Relaxed structures from a DFT study of an adlayer of CH3C on Si-terminated C49-TiSi2(021) (axes a < c < b)

They can include metastable forms and reference structures, such as a clean host or a free molecule. Learned potentials proposed many of the starting structures, and made any amorphous part.

A slab (C14H21Si60Ti30), relaxed in rev-vdW-DF2 with the first 50 atoms held:
125
Lattice="11.7086 0 0 -1.6479 11.592 0 0 0 25" pbc="T T F"
Si 1.822 2.099 6
Si 10.859 4.418 6
Si 8.188 6.736 6
Si 5.517 9.055 6
Si 2.845 11.373 6
Si 8.806 2.053 6.371
Si 6.135 4.371 6.371
Si 3.464 6.689 6.371
Si 0.793 9.008 6.371
Si 9.83 11.326 6.371
Ti 7.108 0.096 7.026
Ti 4.437 2.414 7.026
Ti 1.766 4.732 7.026
Ti -0.906 7.051 7.026
Ti 8.132 9.369 7.026
Ti 11.299 2.226 7.299
Ti 8.627 4.544 7.299
Ti 5.956 6.863 7.299
Ti 3.285 9.181 7.299
Ti 0.614 11.499 7.299
Si 9.6 0.269 7.954
Si 6.929 2.587 7.954
Si 4.258 4.906 7.954
Si 1.586 7.224 7.954
Si -1.085 9.543 7.954
Si 4.876 0.222 8.325
Si 2.205 2.541 8.325
Si -0.466 4.859 8.325
Si 8.571 7.177 8.325
Si 5.9 9.496 8.325
Si 0.732 0.844 9.162
Si 9.77 3.162 9.162
Si 7.098 5.481 9.162
Si 4.427 7.799 9.162
Si 1.756 10.117 9.162
Si 7.717 0.797 9.533
Si 5.045 3.115 9.533
Si 2.374 5.434 9.533
Si -0.297 7.752 9.533
Si 8.74 10.07 9.533
Ti 3.347 1.158 10.188
Ti 0.676 3.477 10.188
Ti 9.713 5.795 10.188
Ti 7.042 8.114 10.188
Ti 4.371 10.432 10.188
Ti 10.209 0.97 10.46
Ti 7.538 3.289 10.46
Ti 4.866 5.607 10.46
Ti 2.195 7.926 10.46
Ti -0.476 10.244 10.46
Si 5.843 1.335 11.121
Si 3.171 3.656 11.137
Si 0.498 5.976 11.133
Si 9.54 8.291 11.133
Si 6.869 10.608 11.138
Si 1.149 1.322 11.512
Si 10.173 3.646 11.499
Si 7.519 5.947 11.498
Si 4.842 8.28 11.511
Si 2.163 10.587 11.491
Si 8.738 1.948 12.329
Si 6.038 4.285 12.322
Si 3.384 6.61 12.325
Si 0.706 8.909 12.334
Si 9.762 11.234 12.324
Si 3.952 1.854 12.744
Si 1.228 4.135 12.692
Si 7.619 8.75 12.696
Si 4.974 11.129 12.743
Si 10.31 6.487 12.75
Ti 11.268 2.251 13.401
Ti 8.611 4.527 13.417
Ti 5.984 6.835 13.402
Ti 3.263 9.223 13.403
Ti 0.658 11.483 13.403
Ti 6.487 2.075 13.583
Ti 3.711 4.449 13.646
Ti 7.576 11.257 13.646
Ti 1.2 6.624 13.666
Ti 10.08 9.074 13.672
Si 2.162 2.494 14.244
Si 5.858 9.444 14.239
Si 4.854 0.196 14.309
Si -0.534 4.804 14.271
Si 8.528 7.093 14.292
Si 3.654 6.906 14.64
Si 10.016 11.547 14.637
Si 8.886 2.138 14.667
Si 6.203 4.451 14.656
Si 0.868 9.096 14.666
C 10.036 3.583 15.081
C 7.418 5.834 15.086
C 2.096 10.503 15.067
C 1.149 1.261 15.153
C 2.52 5.63 15.164
C 4.792 8.262 15.154
C 8.915 10.244 15.166
H 1.395 4.362 16.503
H 7.803 8.978 16.516
C 10.074 3.712 16.625
C 2.137 5.179 16.553
C 7.438 5.892 16.637
C 8.521 9.817 16.558
C 2.126 10.524 16.621
C 1.294 1.329 16.687
C 4.867 8.41 16.688
H 10.122 4.764 16.944
H 2.353 1.312 16.987
H 6.443 6.14 17.036
H 8.148 6.641 17.024
H 4.696 9.453 16.994
H 2.469 9.559 17.024
H 1.123 10.705 17.036
H 2.794 11.305 17.018
H 0.867 2.257 17.093
H 10.949 3.2 17.05
H 9.184 3.264 17.101
H 2.999 4.795 17.128
H 7.721 4.921 17.069
H 1.672 5.99 17.144
H 5.857 8.125 17.07
H 9.385 9.463 17.149
H 8.031 10.627 17.129
H 0.788 0.489 17.195
H 4.122 7.782 17.208

A slab (C14H21Si60Ti30), relaxed in rev-vdW-DF2 with the first 50 atoms held:
125
Lattice="11.7086 0 0 -1.6479 11.592 0 0 0 25" pbc="T T F"
Si 1.822 2.099 6
Si 10.859 4.418 6
Si 8.188 6.736 6
Si 5.517 9.055 6
Si 2.845 11.373 6
Si 8.806 2.053 6.371
Si 6.135 4.371 6.371
Si 3.464 6.689 6.371
Si 0.793 9.008 6.371
Si 9.83 11.326 6.371
Ti 7.108 0.096 7.026
Ti 4.437 2.414 7.026
Ti 1.766 4.732 7.026
Ti -0.906 7.051 7.026
Ti 8.132 9.369 7.026
Ti 11.299 2.226 7.299
Ti 8.627 4.544 7.299
Ti 5.956 6.863 7.299
Ti 3.285 9.181 7.299
Ti 0.614 11.499 7.299
Si 9.6 0.269 7.954
Si 6.929 2.587 7.954
Si 4.258 4.906 7.954
Si 1.586 7.224 7.954
Si -1.085 9.543 7.954
Si 4.876 0.222 8.325
Si 2.205 2.541 8.325
Si -0.466 4.859 8.325
Si 8.571 7.177 8.325
Si 5.9 9.496 8.325
Si 0.732 0.844 9.162
Si 9.77 3.162 9.162
Si 7.098 5.481 9.162
Si 4.427 7.799 9.162
Si 1.756 10.117 9.162
Si 7.717 0.797 9.533
Si 5.045 3.115 9.533
Si 2.374 5.434 9.533
Si -0.297 7.752 9.533
Si 8.74 10.07 9.533
Ti 3.347 1.158 10.188
Ti 0.676 3.477 10.188
Ti 9.713 5.795 10.188
Ti 7.042 8.114 10.188
Ti 4.371 10.432 10.188
Ti 10.209 0.97 10.46
Ti 7.538 3.289 10.46
Ti 4.866 5.607 10.46
Ti 2.195 7.926 10.46
Ti -0.476 10.244 10.46
Si 5.836 1.339 11.126
Si 3.164 3.664 11.134
Si 0.505 5.975 11.147
Si 9.551 8.284 11.133
Si 6.87 10.602 11.124
Si 1.137 1.321 11.499
Si 10.19 3.647 11.513
Si 7.516 5.948 11.499
Si 4.845 8.266 11.501
Si 2.16 10.596 11.502
Si 8.735 1.97 12.322
Si 6.024 4.294 12.323
Si 3.361 6.609 12.328
Si 0.727 8.895 12.327
Si 9.769 11.205 12.322
Si 3.928 1.877 12.745
Si 1.226 4.118 12.702
Si 10.275 6.426 12.701
Si 7.678 8.787 12.741
Si 4.989 11.139 12.729
Ti 11.283 2.185 13.427
Ti 8.591 4.52 13.427
Ti 5.987 6.853 13.394
Ti 3.329 9.227 13.382
Ti 0.604 11.525 13.401
Ti 6.478 2.091 13.568
Ti 7.525 11.345 13.567
Ti 3.692 4.459 13.674
Ti 1.109 6.665 13.748
Ti 10.267 8.915 13.678
Si 4.86 0.216 14.26
Si 2.142 2.475 14.296
Si -0.548 4.759 14.257
Si 8.523 7.098 14.288
Si 5.911 9.465 14.255
Si 3.646 6.931 14.629
Si 1.029 9.201 14.627
Si 8.877 2.13 14.665
Si 6.188 4.462 14.656
Si 9.914 11.385 14.654
C 1.018 1.22 15.083
C 10.063 3.521 15.097
C 7.392 5.855 15.082
C 4.799 8.293 15.131
C 2.092 10.636 15.129
C 2.53 5.643 15.184
C -0.13 7.955 15.186
C 1.04 1.264 16.635
C 10.169 3.666 16.636
H 1.479 4.374 16.58
C 2.258 5.157 16.587
C 7.397 5.938 16.632
H 10.447 6.753 16.58
C -0.566 7.611 16.59
C 4.828 8.438 16.669
C 2.128 10.757 16.669
H 3.68 0.215 16.984
H 0.024 1.394 17.04
H 1.663 2.082 17.029
H 11.184 3.439 16.992
H 9.943 4.692 16.96
H 6.37 5.93 17.035
H 7.889 6.851 17.005
H 4.926 9.492 16.97
H 1.431 0.325 17.054
H 3.151 4.715 17.065
H 7.915 5.076 17.075
H 5.686 7.904 17.102
H 3.915 8.037 17.143
H -1.104 8.444 17.079
H 3.073 10.379 17.079
H 9.476 2.993 17.172
H 0.278 7.332 17.246
H 1.313 10.188 17.151
H 1.892 5.959 17.253

A slab (C14H21Si60Ti30), relaxed in rev-vdW-DF2 with the first 50 atoms held:
125
Lattice="11.7086 0 0 -1.6479 11.592 0 0 0 25" pbc="T T F"
Si 1.822 2.099 6
Si 10.859 4.418 6
Si 8.188 6.736 6
Si 5.517 9.055 6
Si 2.845 11.373 6
Si 8.806 2.053 6.371
Si 6.135 4.371 6.371
Si 3.464 6.689 6.371
Si 0.793 9.008 6.371
Si 9.83 11.326 6.371
Ti 7.108 0.096 7.026
Ti 4.437 2.414 7.026
Ti 1.766 4.732 7.026
Ti -0.906 7.051 7.026
Ti 8.132 9.369 7.026
Ti 11.299 2.226 7.299
Ti 8.627 4.544 7.299
Ti 5.956 6.863 7.299
Ti 3.285 9.181 7.299
Ti 0.614 11.499 7.299
Si 9.6 0.269 7.954
Si 6.929 2.587 7.954
Si 4.258 4.906 7.954
Si 1.586 7.224 7.954
Si -1.085 9.543 7.954
Si 4.876 0.222 8.325
Si 2.205 2.541 8.325
Si -0.466 4.859 8.325
Si 8.571 7.177 8.325
Si 5.9 9.496 8.325
Si 0.732 0.844 9.162
Si 9.77 3.162 9.162
Si 7.098 5.481 9.162
Si 4.427 7.799 9.162
Si 1.756 10.117 9.162
Si 7.717 0.797 9.533
Si 5.045 3.115 9.533
Si 2.374 5.434 9.533
Si -0.297 7.752 9.533
Si 8.74 10.07 9.533
Ti 3.347 1.158 10.188
Ti 0.676 3.477 10.188
Ti 9.713 5.795 10.188
Ti 7.042 8.114 10.188
Ti 4.371 10.432 10.188
Ti 10.209 0.97 10.46
Ti 7.538 3.289 10.46
Ti 4.866 5.607 10.46
Ti 2.195 7.926 10.46
Ti -0.476 10.244 10.46
Si 5.839 1.346 11.116
Si 3.171 3.656 11.133
Si 0.502 5.973 11.134
Si 9.548 8.289 11.116
Si 6.855 10.597 11.086
Si 1.145 1.336 11.519
Si 10.199 3.64 11.519
Si 7.519 5.951 11.495
Si 4.845 8.281 11.507
Si 2.162 10.601 11.495
Si 8.731 1.979 12.344
Si 6.032 4.297 12.321
Si 3.397 6.611 12.333
Si 0.734 8.895 12.322
Si 9.768 11.241 12.344
Si 3.944 1.852 12.746
Si 1.233 4.119 12.693
Si 10.316 6.484 12.746
Si 7.667 8.782 12.715
Si 4.944 11.146 12.715
Ti 8.618 4.561 13.425
Ti 6.007 6.856 13.396
Ti 3.271 9.23 13.396
Ti 0.631 11.493 13.425
Ti 11.274 2.197 13.494
Ti 7.501 11.341 13.532
Ti 6.487 2.107 13.571
Ti 10.21 9.037 13.571
Ti 3.705 4.448 13.666
Ti 1.211 6.613 13.666
Si 5.871 9.464 14.19
Si 4.854 0.213 14.327
Si 2.149 2.482 14.256
Si -0.517 4.795 14.256
Si 8.563 7.156 14.327
Si 3.677 6.935 14.649
Si 8.824 2.154 14.739
Si 6.207 4.487 14.653
Si 0.897 9.097 14.654
Si 9.928 11.357 14.739
C 1.134 1.167 15.086
C 10.035 3.605 15.086
C 7.431 5.875 15.074
C 4.846 8.276 15.144
C 2.107 10.496 15.074
C 2.558 5.645 15.177
C 9.79 0.487 15.307
H 1.448 4.365 16.519
C 1.321 1.256 16.622
C 10.098 3.8 16.623
C 2.172 5.199 16.567
C 7.425 5.942 16.628
C 2.187 10.493 16.627
C 4.997 8.442 16.671
C 9.696 0.378 16.822
H 2.376 1.423 16.891
H 10.11 4.868 16.893
H 6.412 6.14 17.011
H 8.086 6.733 17.018
H 6.044 8.309 16.981
H 2.475 9.5 17.006
H 4.694 9.451 16.99
H 2.92 11.22 17.013
H 0.999 0.333 17.137
H 8.648 0.534 17.137
H 0.745 2.086 17.059
H 9.235 3.346 17.14
H 11.005 3.352 17.056
H 3.038 4.835 17.15
H 7.754 4.99 17.069
H 1.214 10.738 17.077
H 8.35 10.954 17.136
H 1.69 6.005 17.15
H 4.387 7.718 17.239
H 10.318 1.093 17.383

A slab (C20H30Si60Ti30), relaxed in rev-vdW-DF2 with the first 50 atoms held:
140
Lattice="11.7086 0 0 -1.6479 11.592 0 0 0 25" pbc="T T F"
Si 1.822 2.099 6
Si 10.859 4.418 6
Si 8.188 6.736 6
Si 5.517 9.055 6
Si 2.845 11.373 6
Si 8.806 2.053 6.371
Si 6.135 4.371 6.371
Si 3.464 6.689 6.371
Si 0.793 9.008 6.371
Si 9.83 11.326 6.371
Ti 7.108 0.096 7.026
Ti 4.437 2.414 7.026
Ti 1.766 4.732 7.026
Ti -0.906 7.051 7.026
Ti 8.132 9.369 7.026
Ti 11.299 2.226 7.299
Ti 8.627 4.544 7.299
Ti 5.956 6.863 7.299
Ti 3.285 9.181 7.299
Ti 0.614 11.499 7.299
Si 9.6 0.269 7.954
Si 6.929 2.587 7.954
Si 4.258 4.906 7.954
Si 1.586 7.224 7.954
Si -1.085 9.543 7.954
Si 4.876 0.222 8.325
Si 2.205 2.541 8.325
Si -0.466 4.859 8.325
Si 8.571 7.177 8.325
Si 5.9 9.496 8.325
Si 0.732 0.844 9.162
Si 9.77 3.162 9.162
Si 7.098 5.481 9.162
Si 4.427 7.799 9.162
Si 1.756 10.117 9.162
Si 7.717 0.797 9.533
Si 5.045 3.115 9.533
Si 2.374 5.434 9.533
Si -0.297 7.752 9.533
Si 8.74 10.07 9.533
Ti 3.347 1.158 10.188
Ti 0.676 3.477 10.188
Ti 9.713 5.795 10.188
Ti 7.042 8.114 10.188
Ti 4.371 10.432 10.188
Ti 10.209 0.97 10.46
Ti 7.538 3.289 10.46
Ti 4.866 5.607 10.46
Ti 2.195 7.926 10.46
Ti -0.476 10.244 10.46
Si 5.846 1.339 11.142
Si 3.175 3.657 11.143
Si 0.503 5.976 11.143
Si 9.541 8.294 11.143
Si 6.869 10.613 11.143
Si 1.141 1.313 11.496
Si 10.178 3.631 11.496
Si 7.507 5.95 11.496
Si 4.836 8.268 11.496
Si 2.164 10.586 11.496
Si 8.719 1.951 12.313
Si 6.049 4.27 12.314
Si 3.378 6.59 12.316
Si 0.705 8.905 12.312
Si 9.744 11.227 12.316
Si 3.933 1.826 12.706
Si 1.26 4.146 12.706
Si 10.298 6.463 12.707
Si 7.627 8.782 12.706
Si 4.954 11.101 12.707
Ti 11.322 2.245 13.39
Ti 8.651 4.563 13.391
Ti 5.98 6.882 13.391
Ti 3.308 9.2 13.391
Ti 0.637 11.519 13.39
Ti 6.473 2.045 13.748
Ti 3.803 4.365 13.748
Ti 1.131 6.682 13.747
Ti 10.167 9.001 13.747
Ti 7.498 11.319 13.747
Si 2.156 2.48 14.25
Si 4.825 0.159 14.26
Si -0.516 4.796 14.258
Si 8.522 7.115 14.255
Si 5.851 9.435 14.251
Si 8.986 2.227 14.607
Si 6.316 4.547 14.609
Si 3.645 6.867 14.612
Si 0.971 9.182 14.605
Si 10.012 11.505 14.612
C 1.054 1.306 15.131
C 10.084 3.623 15.132
C 7.413 5.943 15.132
C 4.747 8.261 15.132
C 2.071 10.575 15.133
C 7.835 0.973 15.168
C 5.165 3.292 15.167
C 2.494 5.611 15.169
C -0.179 7.927 15.167
C 8.861 10.249 15.169
C 7.495 0.525 16.569
H 3.904 2.235 16.576
C 4.827 2.843 16.568
H 1.21 4.579 16.574
C 2.149 5.161 16.568
H 10.258 6.884 16.576
C -0.519 7.478 16.567
H 7.588 9.208 16.577
C 8.52 9.802 16.569
H 4.904 11.54 16.579
C 1.057 1.389 16.671
C 10.063 3.687 16.674
C 7.395 6.015 16.674
C 4.745 8.345 16.672
C 2.044 10.629 16.675
H 5.619 2.238 17.032
H 1.126 2.431 17.019
H 2.925 4.529 17.024
H 10.271 4.703 17.044
H 0.265 6.86 17.027
H 7.623 7.028 17.038
H 9.303 9.183 17.03
H 4.799 9.387 17.02
H 6.62 11.481 17.021
H 3.994 0.024 17.058
H 1.912 0.85 17.102
H 0.144 0.952 17.114
H 10.815 3.019 17.115
H 9.084 3.379 17.083
H 8.139 5.338 17.117
H 6.412 5.726 17.086
H 5.604 7.815 17.105
H 3.836 7.895 17.111
H 2.724 9.887 17.117
H 1.035 10.413 17.071
H 4.643 3.693 17.249
H 7.344 1.376 17.257
H 1.991 6.011 17.256
H -0.688 8.33 17.251
H 8.35 10.654 17.253

A slab (C20H30Si60Ti30), relaxed in rev-vdW-DF2 with the first 50 atoms held:
140
Lattice="11.7086 0 0 -1.6479 11.592 0 0 0 25" pbc="T T F"
Si 1.822 2.099 6
Si 10.859 4.418 6
Si 8.188 6.736 6
Si 5.517 9.055 6
Si 2.845 11.373 6
Si 8.806 2.053 6.371
Si 6.135 4.371 6.371
Si 3.464 6.689 6.371
Si 0.793 9.008 6.371
Si 9.83 11.326 6.371
Ti 7.108 0.096 7.026
Ti 4.437 2.414 7.026
Ti 1.766 4.732 7.026
Ti -0.906 7.051 7.026
Ti 8.132 9.369 7.026
Ti 11.299 2.226 7.299
Ti 8.627 4.544 7.299
Ti 5.956 6.863 7.299
Ti 3.285 9.181 7.299
Ti 0.614 11.499 7.299
Si 9.6 0.269 7.954
Si 6.929 2.587 7.954
Si 4.258 4.906 7.954
Si 1.586 7.224 7.954
Si -1.085 9.543 7.954
Si 4.876 0.222 8.325
Si 2.205 2.541 8.325
Si -0.466 4.859 8.325
Si 8.571 7.177 8.325
Si 5.9 9.496 8.325
Si 0.732 0.844 9.162
Si 9.77 3.162 9.162
Si 7.098 5.481 9.162
Si 4.427 7.799 9.162
Si 1.756 10.117 9.162
Si 7.717 0.797 9.533
Si 5.045 3.115 9.533
Si 2.374 5.434 9.533
Si -0.297 7.752 9.533
Si 8.74 10.07 9.533
Ti 3.347 1.158 10.188
Ti 0.676 3.477 10.188
Ti 9.713 5.795 10.188
Ti 7.042 8.114 10.188
Ti 4.371 10.432 10.188
Ti 10.209 0.97 10.46
Ti 7.538 3.289 10.46
Ti 4.866 5.607 10.46
Ti 2.195 7.926 10.46
Ti -0.476 10.244 10.46
Si 5.847 1.339 11.143
Si 3.175 3.657 11.142
Si 0.504 5.975 11.143
Si 9.54 8.294 11.143
Si 6.87 10.612 11.142
Si 1.14 1.312 11.496
Si 10.178 3.632 11.496
Si 7.507 5.95 11.496
Si 4.835 8.267 11.496
Si 2.165 10.588 11.496
Si 8.721 1.953 12.315
Si 6.05 4.271 12.316
Si 3.375 6.586 12.31
Si 0.709 8.91 12.318
Si 9.741 11.223 12.31
Si 3.93 1.829 12.706
Si 1.262 4.143 12.706
Si 10.299 6.464 12.705
Si 7.624 8.782 12.707
Si 4.958 11.098 12.706
Ti 11.323 2.244 13.39
Ti 8.651 4.564 13.391
Ti 5.979 6.882 13.392
Ti 3.309 9.201 13.39
Ti 0.637 11.519 13.39
Ti 6.476 2.046 13.748
Ti 3.802 4.362 13.748
Ti 1.129 6.684 13.748
Ti 10.171 9 13.746
Ti 7.495 11.319 13.748
Si 4.829 0.163 14.243
Si 2.154 2.477 14.262
Si -0.515 4.797 14.252
Si 8.522 7.116 14.25
Si 5.848 9.432 14.265
Si 8.989 2.23 14.611
Si 6.317 4.548 14.613
Si 3.639 6.862 14.602
Si 0.976 9.191 14.616
Si 10.008 11.498 14.603
C 1.047 1.298 15.132
C 10.086 3.628 15.132
C 7.419 5.943 15.131
C 4.744 8.249 15.133
C 2.09 10.576 15.131
C 7.837 0.976 15.169
C 5.165 3.293 15.169
C 2.49 5.607 15.165
C -0.173 7.932 15.17
C 8.857 10.244 15.166
C 7.504 0.523 16.57
H 3.876 2.264 16.573
C 4.819 2.839 16.567
H 1.224 4.56 16.578
C 2.153 5.158 16.567
H 10.255 6.899 16.578
C -0.517 7.485 16.571
H 7.574 9.22 16.578
C 8.519 9.794 16.566
H 4.947 11.488 16.575
C 1.014 1.344 16.674
C 10.078 3.709 16.673
C 7.418 6.031 16.671
C 4.705 8.286 16.676
C 2.118 10.673 16.67
H 3.715 0.127 17.007
H 5.59 2.2 17.02
H 2.941 4.544 17.026
H 10.274 4.732 17.027
H 0.262 6.86 17.03
H 7.424 7.076 17.015
H 9.291 9.153 17.015
H 6.659 11.526 17.036
H 1.694 0.601 17.114
H 0.005 1.119 17.066
H 1.306 2.332 17.064
H 10.848 3.063 17.115
H 9.108 3.392 17.096
H 6.533 5.541 17.116
H 8.303 5.543 17.103
H 5.287 7.463 17.114
H 3.673 8.182 17.055
H 5.112 9.227 17.079
H 1.276 10.132 17.141
H 3.044 10.25 17.083
H 7.302 1.371 17.248
H 1.982 6.01 17.25
H 4.668 3.688 17.258
H -0.68 8.337 17.256
H 8.374 10.644 17.257

A slab (C20H30Si60Ti30), relaxed in rev-vdW-DF2 with the first 50 atoms held:
140
Lattice="11.7086 0 0 -1.6479 11.592 0 0 0 25" pbc="T T F"
Si 1.822 2.099 6
Si 10.859 4.418 6
Si 8.188 6.736 6
Si 5.517 9.055 6
Si 2.845 11.373 6
Si 8.806 2.053 6.371
Si 6.135 4.371 6.371
Si 3.464 6.689 6.371
Si 0.793 9.008 6.371
Si 9.83 11.326 6.371
Ti 7.108 0.096 7.026
Ti 4.437 2.414 7.026
Ti 1.766 4.732 7.026
Ti -0.906 7.051 7.026
Ti 8.132 9.369 7.026
Ti 11.299 2.226 7.299
Ti 8.627 4.544 7.299
Ti 5.956 6.863 7.299
Ti 3.285 9.181 7.299
Ti 0.614 11.499 7.299
Si 9.6 0.269 7.954
Si 6.929 2.587 7.954
Si 4.258 4.906 7.954
Si 1.586 7.224 7.954
Si -1.085 9.543 7.954
Si 4.876 0.222 8.325
Si 2.205 2.541 8.325
Si -0.466 4.859 8.325
Si 8.571 7.177 8.325
Si 5.9 9.496 8.325
Si 0.732 0.844 9.162
Si 9.77 3.162 9.162
Si 7.098 5.481 9.162
Si 4.427 7.799 9.162
Si 1.756 10.117 9.162
Si 7.717 0.797 9.533
Si 5.045 3.115 9.533
Si 2.374 5.434 9.533
Si -0.297 7.752 9.533
Si 8.74 10.07 9.533
Ti 3.347 1.158 10.188
Ti 0.676 3.477 10.188
Ti 9.713 5.795 10.188
Ti 7.042 8.114 10.188
Ti 4.371 10.432 10.188
Ti 10.209 0.97 10.46
Ti 7.538 3.289 10.46
Ti 4.866 5.607 10.46
Ti 2.195 7.926 10.46
Ti -0.476 10.244 10.46
Si 5.847 1.339 11.143
Si 3.175 3.657 11.143
Si 0.504 5.976 11.143
Si 9.541 8.294 11.143
Si 6.87 10.612 11.142
Si 1.141 1.313 11.496
Si 10.178 3.631 11.496
Si 7.507 5.95 11.496
Si 4.835 8.268 11.496
Si 2.164 10.587 11.496
Si 8.72 1.952 12.314
Si 6.049 4.271 12.315
Si 3.377 6.588 12.313
Si 0.707 8.908 12.315
Si 9.743 11.225 12.313
Si 3.931 1.827 12.706
Si 1.261 4.144 12.706
Si 10.298 6.463 12.706
Si 7.626 8.782 12.706
Si 4.956 11.1 12.706
Ti 11.323 2.245 13.391
Ti 8.652 4.564 13.391
Ti 5.98 6.882 13.391
Ti 3.309 9.2 13.391
Ti 0.637 11.519 13.391
Ti 6.474 2.046 13.747
Ti 3.803 4.363 13.748
Ti 1.131 6.682 13.748
Ti 10.169 9 13.747
Ti 7.497 11.319 13.748
Si 4.828 0.161 14.251
Si 2.156 2.478 14.256
Si -0.515 4.797 14.254
Si 8.522 7.115 14.253
Si 5.85 9.433 14.257
Si 8.988 2.228 14.61
Si 6.317 4.547 14.611
Si 3.643 6.864 14.608
Si 0.974 9.185 14.611
Si 10.01 11.501 14.608
C 1.05 1.303 15.132
C 10.088 3.623 15.132
C 7.418 5.941 15.131
C 4.744 8.257 15.132
C 2.077 10.578 15.132
C 7.835 0.974 15.168
C 5.164 3.293 15.168
C 2.492 5.61 15.167
C -0.178 7.93 15.169
C 8.858 10.247 15.168
C 7.495 0.524 16.568
H 3.883 2.26 16.576
C 4.821 2.843 16.568
H 1.218 4.569 16.576
C 2.151 5.16 16.568
H 10.254 6.891 16.576
C -0.52 7.481 16.569
H 7.578 9.214 16.576
C 8.516 9.797 16.568
H 4.916 11.521 16.575
C 1.036 1.368 16.673
C 10.079 3.694 16.673
C 7.413 6.016 16.672
C 4.728 8.319 16.674
C 2.077 10.656 16.672
H 3.844 0.099 17.026
H 5.598 2.213 17.025
H 1.235 2.386 17.041
H 2.933 4.538 17.026
H 10.269 4.716 17.035
H 0.261 6.858 17.028
H 7.538 7.05 17.029
H 9.294 9.168 17.023
H 4.967 9.327 17.046
H 6.632 11.498 17.028
H 1.797 0.708 17.111
H 0.062 1.05 17.088
H 10.852 3.047 17.11
H 9.112 3.368 17.094
H 8.23 5.423 17.106
H 6.472 5.628 17.102
H 5.461 7.628 17.112
H 3.741 8.04 17.084
H 2.901 10.071 17.104
H 1.141 10.262 17.107
H 7.324 1.375 17.253
H 4.663 3.694 17.255
H 1.986 6.011 17.253
H -0.686 8.332 17.254
H 8.358 10.648 17.255

A slab (C20H30Si60Ti30), relaxed in rev-vdW-DF2 with the first 50 atoms held:
140
Lattice="11.7086 0 0 -1.6479 11.592 0 0 0 25" pbc="T T F"
Si 1.822 2.099 6
Si 10.859 4.418 6
Si 8.188 6.736 6
Si 5.517 9.055 6
Si 2.845 11.373 6
Si 8.806 2.053 6.371
Si 6.135 4.371 6.371
Si 3.464 6.689 6.371
Si 0.793 9.008 6.371
Si 9.83 11.326 6.371
Ti 7.108 0.096 7.026
Ti 4.437 2.414 7.026
Ti 1.766 4.732 7.026
Ti -0.906 7.051 7.026
Ti 8.132 9.369 7.026
Ti 11.299 2.226 7.299
Ti 8.627 4.544 7.299
Ti 5.956 6.863 7.299
Ti 3.285 9.181 7.299
Ti 0.614 11.499 7.299
Si 9.6 0.269 7.954
Si 6.929 2.587 7.954
Si 4.258 4.906 7.954
Si 1.586 7.224 7.954
Si -1.085 9.543 7.954
Si 4.876 0.222 8.325
Si 2.205 2.541 8.325
Si -0.466 4.859 8.325
Si 8.571 7.177 8.325
Si 5.9 9.496 8.325
Si 0.732 0.844 9.162
Si 9.77 3.162 9.162
Si 7.098 5.481 9.162
Si 4.427 7.799 9.162
Si 1.756 10.117 9.162
Si 7.717 0.797 9.533
Si 5.045 3.115 9.533
Si 2.374 5.434 9.533
Si -0.297 7.752 9.533
Si 8.74 10.07 9.533
Ti 3.347 1.158 10.188
Ti 0.676 3.477 10.188
Ti 9.713 5.795 10.188
Ti 7.042 8.114 10.188
Ti 4.371 10.432 10.188
Ti 10.209 0.97 10.46
Ti 7.538 3.289 10.46
Ti 4.866 5.607 10.46
Ti 2.195 7.926 10.46
Ti -0.476 10.244 10.46
Si 5.847 1.339 11.142
Si 3.175 3.657 11.143
Si 0.504 5.976 11.142
Si 9.541 8.294 11.143
Si 6.87 10.613 11.143
Si 1.141 1.313 11.496
Si 10.178 3.631 11.496
Si 7.507 5.95 11.496
Si 4.835 8.268 11.496
Si 2.164 10.586 11.496
Si 8.719 1.951 12.313
Si 6.049 4.27 12.314
Si 3.378 6.59 12.316
Si 0.705 8.906 12.312
Si 9.745 11.227 12.316
Si 3.933 1.825 12.706
Si 1.26 4.146 12.706
Si 10.298 6.463 12.706
Si 7.627 8.782 12.706
Si 4.954 11.101 12.706
Ti 11.322 2.245 13.391
Ti 8.651 4.563 13.391
Ti 5.98 6.882 13.391
Ti 3.308 9.2 13.391
Ti 0.638 11.519 13.39
Ti 6.473 2.045 13.748
Ti 3.803 4.364 13.747
Ti 1.131 6.681 13.747
Ti 10.167 9.001 13.748
Ti 7.498 11.319 13.747
Si 2.157 2.48 14.249
Si 4.826 0.159 14.259
Si -0.516 4.796 14.257
Si 8.521 7.115 14.254
Si 5.851 9.434 14.251
Si 8.986 2.226 14.608
Si 6.316 4.546 14.609
Si 3.646 6.866 14.612
Si 0.97 9.181 14.605
Si 10.012 11.505 14.613
C 1.055 1.306 15.131
C 10.085 3.621 15.132
C 7.414 5.942 15.132
C 4.748 8.261 15.131
C 2.071 10.574 15.132
C 7.834 0.973 15.167
C 5.163 3.293 15.168
C 2.493 5.612 15.169
C -0.18 7.927 15.166
C 8.86 10.249 15.169
C 7.492 0.523 16.567
H 3.898 2.24 16.575
C 4.824 2.843 16.568
H 1.208 4.583 16.576
C 2.149 5.163 16.569
H 10.254 6.888 16.576
C -0.521 7.479 16.567
H 7.585 9.208 16.576
C 8.518 9.801 16.569
H 4.903 11.536 16.576
C 1.061 1.391 16.671
C 10.067 3.685 16.673
C 7.402 6.013 16.673
C 4.748 8.342 16.671
C 2.047 10.629 16.674
H 5.613 2.232 17.03
H 1.144 2.431 17.019
H 2.923 4.53 17.025
H 10.27 4.701 17.043
H 0.261 6.856 17.025
H 7.619 7.029 17.037
H 9.3 9.18 17.029
H 4.822 9.383 17.021
H 6.619 11.481 17.021
H 3.983 0.029 17.055
H 1.908 0.839 17.101
H 0.142 0.966 17.114
H 10.823 3.02 17.113
H 9.09 3.371 17.084
H 8.155 5.345 17.113
H 6.424 5.714 17.09
H 5.596 7.794 17.103
H 3.83 7.91 17.11
H 2.738 9.896 17.114
H 1.043 10.399 17.074
H 7.339 1.374 17.256
H 4.647 3.693 17.251
H 1.993 6.014 17.256
H -0.685 8.33 17.252
H 8.349 10.652 17.253
